Relaxed crystal structures

K2CuF4 (Cmce), relaxed in r2SCAN+U:
{"group": "Cmce", "cell": {"a": 12.701, "b": 5.839, "c": 5.839}, "sites": [["K", "8d", 0.3582, 0, 0], ["Cu", "4a", 0, 0, 0], ["F", "8d", 0.1532, 0, 0], ["F", "8f", 0, 0.2304, 0.2304]]}

Cs2KCuF6 (Fm-3m), relaxed in r2SCAN+U:
{"group": "Fm-3m", "cell": {"a": 8.944}, "sites": [["Cs", "8c", 0.25, 0.25, 0.25], ["K", "4a", 0, 0, 0], ["Cu", "4b", 0.5, 0.5, 0.5], ["F", "24e", 0.2874, 0, 0]]}
